Relaxed surfaces of CaCu6O8 (Fm-3m)

Miller indices refer to the conventional cell with roughly a = 9.3 Å. A slab's termination, or an adsorbate's site, needn't be the most stable one. Unless it was free, the lattice is the bulk crystal's, which may come from another functional.

A (111) slab with H added as an adsorbate (Ca2Cu12HO16, net moment 4.1 μB), relaxed in r2SCAN with the first 15 atoms held:
31
Lattice="6.4419 0 0 3.2209 5.6183 0 0 0 24.096" pbc="T T F"
O 3.221 1.884 6.077
O 6.442 3.766 6.488
Cu 3.221 0.067 6.593
Cu 1.655 2.798 6.6
Cu 4.787 2.798 6.6
O 3.221 0.331 8.472
O 1.879 2.661 8.48
O 4.562 2.661 8.48
Cu 1.61 0.951 9.247
Cu 4.831 0.951 9.247
Cu 3.221 3.76 9.247
Ca 6.442 3.76 9.247
O 6.442 1.581 10.029
O 4.577 4.869 10.034
O 8.307 4.869 10.034
O 6.443 3.756 11.55
Cu 6.436 1.884 11.909
Cu 4.826 4.699 11.911
Cu 8.06 4.708 11.892
O 6.447 0.027 12.295
O 7.8 4.548 13.748
O 6.428 2.19 13.785
O 5.081 4.533 13.789
Cu 3.235 0.009 14.449
Cu 4.78 2.799 14.471
Cu 8.052 2.847 14.455
Ca 6.425 0.008 14.677
O 4.509 1.131 15.179
O 3.209 3.399 15.195
O 1.944 1.155 15.35
H 2.632 1.543 15.925

A (111) slab with CH3 added as an adsorbate (CCa2Cu12H3O16, net moment 2.8 μB), relaxed in r2SCAN with the first 15 atoms held:
34
Lattice="6.4419 0 0 3.2209 5.6183 0 0 0 24.096" pbc="T T F"
O 3.221 1.884 6.077
O 6.442 3.766 6.488
Cu 3.221 0.067 6.593
Cu 1.655 2.798 6.6
Cu 4.787 2.798 6.6
O 3.221 0.331 8.472
O 1.879 2.661 8.48
O 4.562 2.661 8.48
Cu 1.61 0.951 9.247
Cu 4.831 0.951 9.247
Cu 3.221 3.76 9.247
Ca 6.442 3.76 9.247
O 6.442 1.581 10.029
O 4.577 4.869 10.034
O 8.307 4.869 10.034
O 6.441 3.758 11.55
Cu 6.442 1.885 11.909
Cu 4.832 4.703 11.922
Cu 8.05 4.704 11.922
O 6.441 0.024 12.304
O 6.441 2.228 13.787
O 5.089 4.528 13.814
O 7.793 4.529 13.815
Cu 3.22 0.05 14.472
Cu 1.612 2.808 14.516
Cu 4.828 2.808 14.515
Ca 6.441 0.061 14.623
O 1.922 1.125 15.163
O 4.517 1.125 15.163
O 3.22 3.474 15.459
C 3.22 3.137 16.847
H 3.226 2.059 16.976
H 2.328 3.563 17.316
H 4.105 3.573 17.321
